Relaxed structures from a DFT study of C6H6 adsorbed on Si-terminated hexagonal MoSi2(10-11)

They can include metastable forms and reference structures, such as a clean host or a free molecule. Learned potentials proposed many of the starting structures, and made any amorphous part.

A slab (C6H6Mo18Si42), relaxed in rev-vdW-DF2 with the first 27 atoms held:
72
Lattice="10.3614 0 0 -1.1248 10.3002 0 0 0 22.5" pbc="T T F"
Si 4.466 0.665 6
Si 9.451 2.389 6.018
Si 7.545 4.098 6
Si 2.169 5.822 6.018
Si 0.262 7.532 6
Si 5.248 9.255 6.018
Si 1.502 1.751 6.596
Si 4.58 5.184 6.596
Si 7.659 8.617 6.596
Si 7.383 1.099 7.139
Mo 5.476 2.832 7.148
Si 0.1 4.532 7.139
Mo 8.555 6.265 7.148
Si 3.179 7.965 7.139
Mo 1.273 9.699 7.148
Mo 9.818 0.487 7.717
Mo 2.536 3.92 7.717
Mo 5.614 7.354 7.717
Si 3.408 1.566 8.296
Mo 8.417 3.292 8.287
Si 6.487 4.999 8.296
Mo 1.134 6.726 8.287
Si -0.796 8.433 8.296
Mo 4.213 10.159 8.287
Si 0.491 2.657 8.839
Si 3.57 6.09 8.839
Si 6.649 9.524 8.839
Si 1.386 0.369 9.364
Si 6.358 2.115 9.396
Si 4.465 3.812 9.378
Si 9.446 5.513 9.419
Si 7.549 7.231 9.376
Si 2.163 8.966 9.426
Si 8.773 1.468 10.057
Si 1.495 4.902 10.071
Si 4.546 8.36 10.127
Mo 2.353 2.545 10.474
Mo 5.434 6.035 10.534
Si 0.108 7.662 10.491
Si 4.257 0.792 10.603
Si 7.362 4.248 10.562
Mo 8.46 9.379 10.58
Mo 6.689 0.244 11.055
Mo 9.797 3.612 11.176
Mo 2.516 7.03 11.196
Mo 5.261 3.025 11.578
Mo 8.375 6.429 11.581
Mo 1.046 9.908 11.578
Si 6.472 8.198 11.839
Si 0.298 1.239 11.856
Si 3.335 4.619 11.886
Si 7.658 2.37 12.225
Si 0.418 5.804 12.23
Si 3.385 9.258 12.353
Si -0.626 8.355 12.708
Si 8.617 0.181 12.756
Si 3.21 1.688 12.806
Si 6.358 5.024 12.784
Si 4.384 6.639 12.844
Si 1.452 3.379 12.859
C 6.385 8.219 13.853
H 7.048 7.404 14.171
C 4.955 7.872 14.248
C 4.004 9.072 14.214
C 6.944 9.553 14.378
H 3.048 8.798 14.698
C 4.593 10.267 14.871
C 7.046 0.156 14.985
H 7.805 9.407 15.052
H 4.925 7.381 15.236
H 5.031 0.703 15.295
H 7.423 1.041 15.507

A slab (C6H6Mo18Si42), relaxed in rev-vdW-DF2 with the first 27 atoms held:
72
Lattice="10.3614 0 0 -1.1248 10.3002 0 0 0 22.5" pbc="T T F"
Si 4.466 0.665 6
Si 9.451 2.389 6.018
Si 7.545 4.098 6
Si 2.169 5.822 6.018
Si 0.262 7.532 6
Si 5.248 9.255 6.018
Si 1.502 1.751 6.596
Si 4.58 5.184 6.596
Si 7.659 8.617 6.596
Si 7.383 1.099 7.139
Mo 5.476 2.832 7.148
Si 0.1 4.532 7.139
Mo 8.555 6.265 7.148
Si 3.179 7.965 7.139
Mo 1.273 9.699 7.148
Mo 9.818 0.487 7.717
Mo 2.536 3.92 7.717
Mo 5.614 7.354 7.717
Si 3.408 1.566 8.296
Mo 8.417 3.292 8.287
Si 6.487 4.999 8.296
Mo 1.134 6.726 8.287
Si -0.796 8.433 8.296
Mo 4.213 10.159 8.287
Si 0.491 2.657 8.839
Si 3.57 6.09 8.839
Si 6.649 9.524 8.839
Si 1.392 0.373 9.373
Si 6.365 2.104 9.43
Si 4.47 3.806 9.373
Si 9.443 5.539 9.431
Si 7.549 7.239 9.373
Si 2.161 8.971 9.431
Si 8.77 1.479 10.085
Si 1.485 4.915 10.085
Si 4.565 8.35 10.087
Mo 2.34 2.558 10.481
Mo 5.422 5.994 10.48
Mo 8.504 9.421 10.469
Si 4.276 0.841 10.59
Si 7.352 4.274 10.587
Si 0.07 7.707 10.593
Mo 6.708 0.194 11.189
Mo 9.779 3.624 11.178
Mo 2.499 7.059 11.181
Mo 5.258 3.057 11.609
Mo 8.338 6.489 11.615
Mo 1.055 9.92 11.614
Si 0.317 1.28 11.84
Si 3.393 4.713 11.833
Si 6.477 8.149 11.834
Si 7.661 2.411 12.239
Si 0.375 5.839 12.232
Si 3.455 9.274 12.236
Si 8.779 0.022 12.814
Si 3.223 1.738 12.821
Si 1.487 3.456 12.832
Si 6.303 5.172 12.82
Si 4.569 6.889 12.829
Si 9.377 8.615 12.827
H 5.512 2.863 15.263
H 4.897 0.473 15.538
C 6.283 2.127 15.501
H 7.885 3.58 15.506
C 7.616 2.528 15.628
C 5.939 0.783 15.651
C 8.604 1.583 15.92
C 5.8 10.138 15.94
H 9.646 1.893 16.016
H 5.533 9.084 16.048
C 8.256 0.238 16.077
H 7.904 9.799 16.298

A slab (C6H6Mo18Si42), relaxed in rev-vdW-DF2 with the first 27 atoms held:
72
Lattice="10.3614 0 0 -1.1248 10.3002 0 0 0 22.5" pbc="T T F"
Si 4.466 0.665 6
Si 9.451 2.389 6.018
Si 7.545 4.098 6
Si 2.169 5.822 6.018
Si 0.262 7.532 6
Si 5.248 9.255 6.018
Si 1.502 1.751 6.596
Si 4.58 5.184 6.596
Si 7.659 8.617 6.596
Si 7.383 1.099 7.139
Mo 5.476 2.832 7.148
Si 0.1 4.532 7.139
Mo 8.555 6.265 7.148
Si 3.179 7.965 7.139
Mo 1.273 9.699 7.148
Mo 9.818 0.487 7.717
Mo 2.536 3.92 7.717
Mo 5.614 7.354 7.717
Si 3.408 1.566 8.296
Mo 8.417 3.292 8.287
Si 6.487 4.999 8.296
Mo 1.134 6.726 8.287
Si -0.796 8.433 8.296
Mo 4.213 10.159 8.287
Si 0.491 2.657 8.839
Si 3.57 6.09 8.839
Si 6.649 9.524 8.839
Si 1.392 0.373 9.372
Si 6.364 2.105 9.43
Si 4.47 3.806 9.373
Si 9.443 5.539 9.432
Si 7.549 7.24 9.374
Si 2.161 8.971 9.431
Si 8.768 1.481 10.087
Si 1.485 4.918 10.087
Si 4.565 8.347 10.086
Mo 2.34 2.56 10.476
Mo 5.423 5.989 10.476
Mo 8.502 9.423 10.475
Si 4.273 0.84 10.586
Si 7.354 4.272 10.591
Si 0.071 7.709 10.593
Mo 6.702 0.191 11.184
Mo 9.781 3.626 11.183
Mo 2.501 7.062 11.189
Mo 5.258 3.053 11.613
Mo 8.337 6.488 11.616
Mo 1.055 9.923 11.613
Si 0.319 1.281 11.831
Si 3.394 4.712 11.832
Si 6.473 8.148 11.838
Si 7.657 2.407 12.238
Si 0.374 5.843 12.236
Si 3.458 9.284 12.241
Si 8.772 0.023 12.821
Si 3.227 1.735 12.813
Si 1.495 3.452 12.83
Si 6.305 5.171 12.826
Si 4.574 6.883 12.814
Si 9.379 8.614 12.831
H 4.366 1.779 15.748
H 3.863 7.811 15.747
H 2.322 9.764 15.659
C 3.401 9.923 15.725
C 5.041 0.921 15.775
C 4.267 8.825 15.769
C 7.284 0.024 15.906
C 6.419 1.122 15.863
H 6.821 2.137 15.902
H 6.324 8.169 15.882
C 5.647 9.026 15.856
H 8.361 0.182 15.989

A slab (C6H6Mo18Si42), relaxed in rev-vdW-DF2 with the first 27 atoms held:
72
Lattice="10.3614 0 0 -1.1248 10.3002 0 0 0 22.5" pbc="T T F"
Si 4.466 0.665 6
Si 9.451 2.389 6.018
Si 7.545 4.098 6
Si 2.169 5.822 6.018
Si 0.262 7.532 6
Si 5.248 9.255 6.018
Si 1.502 1.751 6.596
Si 4.58 5.184 6.596
Si 7.659 8.617 6.596
Si 7.383 1.099 7.139
Mo 5.476 2.832 7.148
Si 0.1 4.532 7.139
Mo 8.555 6.265 7.148
Si 3.179 7.965 7.139
Mo 1.273 9.699 7.148
Mo 9.818 0.487 7.717
Mo 2.536 3.92 7.717
Mo 5.614 7.354 7.717
Si 3.408 1.566 8.296
Mo 8.417 3.292 8.287
Si 6.487 4.999 8.296
Mo 1.134 6.726 8.287
Si -0.796 8.433 8.296
Mo 4.213 10.159 8.287
Si 0.491 2.657 8.839
Si 3.57 6.09 8.839
Si 6.649 9.524 8.839
Si 1.392 0.373 9.372
Si 6.365 2.104 9.43
Si 4.47 3.807 9.373
Si 9.443 5.539 9.431
Si 7.549 7.239 9.373
Si 2.161 8.971 9.431
Si 8.77 1.479 10.086
Si 1.485 4.916 10.086
Si 4.565 8.35 10.086
Mo 2.34 2.559 10.479
Mo 5.422 5.993 10.48
Mo 8.505 9.42 10.469
Si 4.276 0.841 10.589
Si 7.353 4.274 10.588
Si 0.071 7.707 10.593
Mo 6.707 0.194 11.189
Mo 9.78 3.624 11.181
Mo 2.499 7.06 11.182
Mo 5.257 3.056 11.61
Mo 8.338 6.489 11.615
Mo 1.056 9.921 11.613
Si 0.318 1.279 11.84
Si 3.394 4.714 11.835
Si 6.475 8.148 11.835
Si 7.659 2.41 12.238
Si 0.374 5.841 12.233
Si 3.456 9.276 12.235
Si 8.774 0.022 12.812
Si 3.222 1.739 12.817
Si 1.49 3.457 12.829
Si 6.304 5.169 12.823
Si 4.572 6.888 12.829
Si 9.377 8.62 12.828
H 5.395 2.799 15.431
H 4.418 0.516 15.526
C 5.496 0.652 15.639
C 6.043 1.935 15.593
C 7.422 2.112 15.735
H 7.851 3.117 15.7
C 5.199 9.843 15.829
C 8.251 1.004 15.928
H 4.771 8.839 15.861
H 9.329 1.141 16.039
C 6.577 10.019 15.974
H 7.227 9.153 16.117

A slab (C6H6Mo18Si42), relaxed in rev-vdW-DF2 with the first 27 atoms held:
72
Lattice="10.3614 0 0 -1.1248 10.3002 0 0 0 22.5" pbc="T T F"
Si 4.466 0.665 6
Si 9.451 2.389 6.018
Si 7.545 4.098 6
Si 2.169 5.822 6.018
Si 0.262 7.532 6
Si 5.248 9.255 6.018
Si 1.502 1.751 6.596
Si 4.58 5.184 6.596
Si 7.659 8.617 6.596
Si 7.383 1.099 7.139
Mo 5.476 2.832 7.148
Si 0.1 4.532 7.139
Mo 8.555 6.265 7.148
Si 3.179 7.965 7.139
Mo 1.273 9.699 7.148
Mo 9.818 0.487 7.717
Mo 2.536 3.92 7.717
Mo 5.614 7.354 7.717
Si 3.408 1.566 8.296
Mo 8.417 3.292 8.287
Si 6.487 4.999 8.296
Mo 1.134 6.726 8.287
Si -0.796 8.433 8.296
Mo 4.213 10.159 8.287
Si 0.491 2.657 8.839
Si 3.57 6.09 8.839
Si 6.649 9.524 8.839
Si 1.391 0.373 9.373
Si 6.364 2.105 9.432
Si 4.47 3.806 9.373
Si 9.444 5.537 9.431
Si 7.55 7.24 9.372
Si 2.161 8.972 9.43
Si 8.768 1.484 10.087
Si 1.487 4.913 10.086
Si 4.565 8.347 10.086
Mo 2.344 2.556 10.477
Mo 5.425 5.989 10.473
Mo 8.498 9.427 10.477
Si 4.275 0.839 10.59
Si 7.354 4.275 10.593
Si 0.07 7.708 10.587
Mo 6.702 0.192 11.183
Mo 9.784 3.629 11.189
Mo 2.499 7.059 11.183
Mo 5.258 3.055 11.617
Mo 8.339 6.489 11.612
Mo 1.054 9.92 11.612
Si 0.316 1.279 11.833
Si 3.395 4.716 11.838
Si 6.477 8.147 11.833
Si 7.657 2.409 12.235
Si 0.38 5.851 12.238
Si 3.454 9.274 12.237
Si 8.777 0.021 12.829
Si 3.226 1.736 12.825
Si 1.497 3.449 12.818
Si 6.299 5.184 12.831
Si 4.567 6.89 12.817
Si 9.383 8.602 12.813
H -0.542 6.651 15.62
H 0.962 4.669 15.717
C 1.383 5.676 15.748
C 0.538 6.789 15.696
H 0.418 8.947 15.71
C 1.076 8.077 15.751
H 3.425 4.981 15.882
C 2.765 5.85 15.851
C 3.3 7.14 15.91
C 2.457 8.253 15.857
H 2.877 9.26 15.904
H 4.379 7.277 16.007
